Relaxed surfaces of FePt (P4/mmm)

Miller indices refer to the conventional cell with roughly a = 2.7 Å, c = 3.7 Å. A slab's termination, or an adsorbate's site, needn't be the most stable one. Unless it was free, the lattice is the bulk crystal's, which may come from another functional.

A (101) slab (7 Fe and 7 Pt atoms, net moment 25.4 μB), relaxed in r2SCAN:
14
Lattice="2.7324 0 0 0 4.6202 0 0 0 27.4401" pbc="T T F"
Fe 0 0.545 6.995
Pt 1.366 2.865 7.253
Pt 1.366 0.613 9.209
Fe 0 2.896 9.45
Fe 0 1.398 11.469
Pt 1.366 3.73 11.544
Pt 1.366 2.083 13.72
Fe 0 4.393 13.72
Pt 1.366 0.435 15.896
Fe 0 2.767 15.971
Fe 0 1.269 17.99
Pt 1.366 3.552 18.231
Pt 1.366 1.3 20.187
Fe 0 3.62 20.445

A (100) slab (12 Fe and 12 Pt atoms, net moment 43.5 μB), relaxed in r2SCAN:
24
Lattice="2.7324 0 0 0 7.4513 0 0 0 30.6143" pbc="T T F"
Fe 0 0 7.364
Pt 1.366 1.875 8.473
Pt 1.366 5.576 8.473
Fe 0 0 9.803
Fe 0 3.726 9.766
Pt 1.366 1.927 11.216
Pt 1.366 5.525 11.216
Fe 0 0 12.535
Fe 0 3.726 12.675
Pt 1.366 1.808 13.944
Pt 1.366 5.643 13.944
Fe 0 3.726 15.237
Fe 0 0 15.377
Pt 1.366 1.918 16.671
Pt 1.366 5.533 16.671
Fe 0 0 17.94
Fe 0 3.726 18.079
Pt 1.366 1.799 19.399
Pt 1.366 5.652 19.399
Fe 0 0 20.848
Fe 0 3.726 20.812
Pt 1.366 1.85 22.141
Pt 1.366 5.601 22.141
Fe 0 3.726 23.25

A (201) slab (18 Fe and 18 Pt atoms, net moment 65.7 μB), relaxed in r2SCAN:
36
Lattice="5.4648 0 0 0 7.9365 0 0 0 25.7641" pbc="T T F"
Fe 0 7.858 7.363
Pt 1.386 5.695 7.783
Pt 4.079 5.695 7.783
Fe 2.732 3.514 8.549
Fe 0 3.561 8.533
Pt 1.367 1.374 8.963
Pt 4.098 1.374 8.963
Fe 2.732 7.087 9.487
Fe 0 7.028 9.59
Pt 1.376 4.892 10.401
Pt 4.088 4.892 10.401
Fe 0 2.575 10.903
Fe 2.732 2.571 10.936
Pt 1.372 0.25 11.536
Pt 4.092 0.25 11.536
Fe 0 6.067 12.368
Fe 2.732 6.065 12.4
Pt 1.366 3.836 12.882
Pt 4.099 3.836 12.882
Fe 0 1.607 13.364
Fe 2.732 1.605 13.396
Pt 1.36 7.421 14.228
Pt 4.105 7.421 14.228
Fe 0 5.101 14.828
Fe 2.732 5.097 14.861
Pt 1.356 2.779 15.363
Pt 4.109 2.779 15.363
Fe 2.732 0.643 16.174
Fe 0 0.584 16.277
Pt 1.365 6.297 16.801
Pt 4.099 6.297 16.801
Fe 2.732 4.11 17.231
Fe 0 4.157 17.215
Pt 1.346 1.976 17.981
Pt 4.119 1.976 17.981
Fe 2.732 7.75 18.401

A (102) slab (14 Fe and 14 Pt atoms, net moment 51.3 μB), relaxed in r2SCAN:
28
Lattice="5.4648 0 0 0 6.614 0 0 0 24.9941" pbc="T T F"
Fe 0 0.285 7.369
Pt 1.376 2.365 8.033
Pt 4.089 2.365 8.033
Fe 0 4.468 8.538
Fe 2.732 4.467 8.639
Pt 1.383 6.527 9.394
Pt 4.082 6.527 9.394
Fe 2.732 2.04 10.232
Fe 0 2.077 10.207
Pt 1.37 4.256 10.915
Pt 4.095 4.256 10.915
Fe 0 6.412 11.74
Fe 2.732 6.409 11.773
Pt 1.366 2.019 12.497
Pt 4.099 2.019 12.497
Fe 0 4.244 13.221
Fe 2.732 4.24 13.254
Pt 1.362 6.396 14.08
Pt 4.103 6.396 14.08
Fe 0 1.998 14.762
Fe 2.732 1.961 14.787
Pt 1.349 4.125 15.6
Pt 4.115 4.125 15.6
Fe 0 6.186 16.355
Fe 2.732 6.184 16.456
Pt 1.356 1.673 16.961
Pt 4.109 1.673 16.961
Fe 2.732 3.753 17.625
